Relaxed surfaces of NaNi2Ge2 (I4/mmm)

Miller indices refer to the conventional cell with roughly a = 4.0 Å, c = 10.2 Å. A slab's termination, or an adsorbate's site, needn't be the most stable one. Unless it was free, the lattice is the bulk crystal's, which may come from another functional.

A (001) slab (12 Ge, 6 Na and 12 Ni atoms), relaxed in r2SCAN:
30
Lattice="5.6171 0 0 0 5.6171 0 0 0 29.9338" pbc="T T F"
Na 0 0 7.611
Ge 2.809 0 8.761
Ge 0 2.809 8.761
Ni 1.41 1.41 9.946
Ni 4.207 1.41 9.946
Ni 1.41 4.208 9.946
Ni 4.207 4.208 9.946
Ge 0 0 11.147
Ge 2.809 2.809 11.156
Na 2.809 0 12.458
Na 0 2.809 12.459
Ge 0 0 13.733
Ge 2.809 2.809 13.732
Ni 1.405 1.404 14.967
Ni 4.212 1.404 14.967
Ni 1.405 4.213 14.967
Ni 4.212 4.213 14.967
Ge 2.809 0 16.202
Ge 0 2.809 16.201
Na 0 0 17.475
Na 2.809 2.809 17.476
Ge 2.809 0 18.778
Ge 0 2.809 18.787
Ni 1.41 1.399 19.988
Ni 4.207 1.399 19.988
Ni 1.41 4.218 19.988
Ni 4.207 4.218 19.988
Ge 0 0 21.173
Ge 2.809 2.809 21.173
Na 0 2.809 22.323

A (001) slab (6 Ge, 3 Na and 6 Ni atoms), relaxed in r2SCAN with the first 5 atoms held:
15
Lattice="3.9719 0 0 0 3.9719 0 0 0 28.6389" pbc="T T F"
Ge 1.986 1.986 12.448
Ni 1.986 0 13.672
Ni 0 1.986 13.672
Ge 0 0 14.896
Na 1.986 1.986 16.191
Ge 0 0 7.515
Ni 1.986 0 8.678
Ni 0 1.986 8.678
Ge 1.986 1.986 9.882
Na 0 0 11.179
Ge 0 0 17.517
Ni 1.986 0 18.723
Ni 0 1.986 18.723
Ge 1.986 1.986 19.959
Na 0 0 21.031

A (103) slab (12 Ge, 6 Na and 12 Ni atoms), relaxed in r2SCAN:
30
Lattice="3.9719 0 0 -1.9859 7.8023 0 0 0 28.9255" pbc="T T F"
Ni 1.986 1.499 7.82
Ge 0 7.06 7.817
Na 1.986 4.733 7.892
Ge 0 2.437 8.264
Ni 0 0.069 8.72
Ni 0 6.307 9.995
Ge 0 3.979 10.289
Na 1.986 1.692 10.654
Ge 1.986 7.114 10.923
Ni 1.986 4.817 11.227
Ni 0 3.341 12.536
Ge 0 1.026 12.88
Na 0 6.487 13.199
Ge 1.986 4.146 13.468
Ni 1.986 1.831 13.812
Ni 0 0.346 15.113
Ge 1.986 5.833 15.457
Na 0 3.492 15.727
Ge 1.986 1.15 16.046
Ni 0 6.638 16.389
Ni 1.986 5.162 17.698
Ge 1.986 2.865 18.002
Na 0 0.484 18.271
Ge 0 6 18.636
Ni 0 3.672 18.931
Ni 1.986 2.107 20.205
Ge 0 7.542 20.661
Na 1.986 5.246 21.033
Ni 0 0.678 21.105
Ge 0 2.919 21.108

A (105) slab (24 Ge, 12 Na and 24 Ni atoms), relaxed in r2SCAN:
60
Lattice="7.9437 0 0 -1.9859 11.1346 0 0 0 25.6026" pbc="T T F"
Na -0.002 0.091 7.551
Ge 2.018 2.325 7.742
Ge 5.927 2.329 7.741
Ni 1.986 4.511 8.242
Ni 5.958 4.514 8.247
Ni 0 2.917 8.786
Ni 3.972 2.925 8.821
Ge 0.002 5.315 8.904
Ge 3.97 5.319 8.908
Na 1.984 7.645 9.141
Na 5.958 7.62 9.209
Ge 0.013 9.962 9.55
Ge 3.954 9.967 9.549
Ni 1.993 1.144 9.711
Ni 5.95 1.149 9.71
Ni 1.983 10.535 10.581
Ni 5.956 10.523 10.567
Ge 0 1.694 10.772
Ge 3.971 1.697 10.791
Na 1.984 4.061 11.052
Na 5.96 4.062 11.053
Ge 0.003 6.358 11.234
Ge 3.968 6.363 11.233
Ni 0 8.678 11.47
Ni 3.97 8.684 11.468
Ni 1.985 6.934 12.339
Ni 5.958 6.937 12.334
Ge 1.985 9.252 12.522
Ge 5.957 9.254 12.52
Na 1.98 0.508 12.802
Na 5.964 0.509 12.801
Ge 0.001 2.898 13.082
Ge 3.973 2.9 13.08
Ni -0.001 5.214 13.269
Ni 3.973 5.217 13.264
Ni 1.988 3.468 14.135
Ni 5.958 3.473 14.132
Ge 1.99 5.788 14.369
Ge 5.954 5.793 14.369
Na -0.002 8.089 14.55
Na 3.974 8.09 14.551
Ge 1.987 10.455 14.812
Ge 5.958 10.457 14.83
Ni 0.002 1.629 15.036
Ni 3.975 1.617 15.022
Ni 0.008 11.003 15.892
Ni 3.965 11.007 15.892
Ge 2.004 2.184 16.054
Ge 5.945 2.189 16.053
Na 0 4.532 16.394
Na 3.974 4.506 16.462
Ge 1.988 6.832 16.695
Ge 5.956 6.837 16.698
Ni 1.986 9.226 16.782
Ni 5.957 9.234 16.816
Ni 0 7.638 17.356
Ni 3.972 7.641 17.36
Ge 0.031 9.823 17.861
Ge 3.94 9.827 17.861
Na 0.002 0.926 18.052

A (104) slab (20 Ge, 10 Na and 20 Ni atoms), relaxed in r2SCAN with the first 15 atoms held:
50
Lattice="3.9719 0 0 0 18.8132 0 0 0 25.4562" pbc="T T F"
Ge 1.986 6.38 11.635
Ni 1.986 4.047 11.664
Na 0 8.751 11.664
Ge 1.986 11.121 11.694
Ni 1.986 13.454 11.664
Ni 0 2.37 12.728
Ni 0 11.777 12.728
Ge 0 14.109 12.698
Na 1.986 16.48 12.728
Ge 0 0.038 12.758
Ni 1.986 0.693 13.792
Ge 1.986 3.026 13.762
Na 0 5.396 13.792
Ge 1.986 7.767 13.822
Ni 1.986 10.1 13.792
Ge 1.986 17.889 7.473
Na 0 15.631 7.567
Ni 1.986 1.292 7.813
Ge 0 2.145 8.4
Na 1.986 4.458 8.374
Ni 0 18.555 8.497
Ge 0 6.768 8.575
Ni 0 8.992 8.864
Ge 1.986 9.849 9.465
Na 0 12.152 9.53
Ni 1.986 16.837 9.54
Ni 1.986 7.453 9.567
Ge 1.986 14.499 9.606
Na 1.986 1.051 10.645
Ge 0 3.371 10.626
Ni 0 5.714 10.627
Ni 0 15.149 10.61
Ge 0 17.462 10.56
Ni 0 8.438 14.827
Ge 0 10.781 14.842
Na 1.986 13.089 14.803
Ge 0 15.481 14.844
Ni 0 17.787 14.83
Ni 1.986 16.113 15.844
Ge 1.986 18.407 15.815
Ni 1.986 6.692 15.888
Na 0 1.959 16.016
Ge 1.986 4.294 15.981
Ni 0 5.153 16.592
Ge 0 7.38 16.875
Ni 0 14.449 16.925
Na 1.986 9.714 17.087
Ge 0 12.053 17.06
Ni 1.986 12.933 17.642
Ge 1.986 15.166 17.909
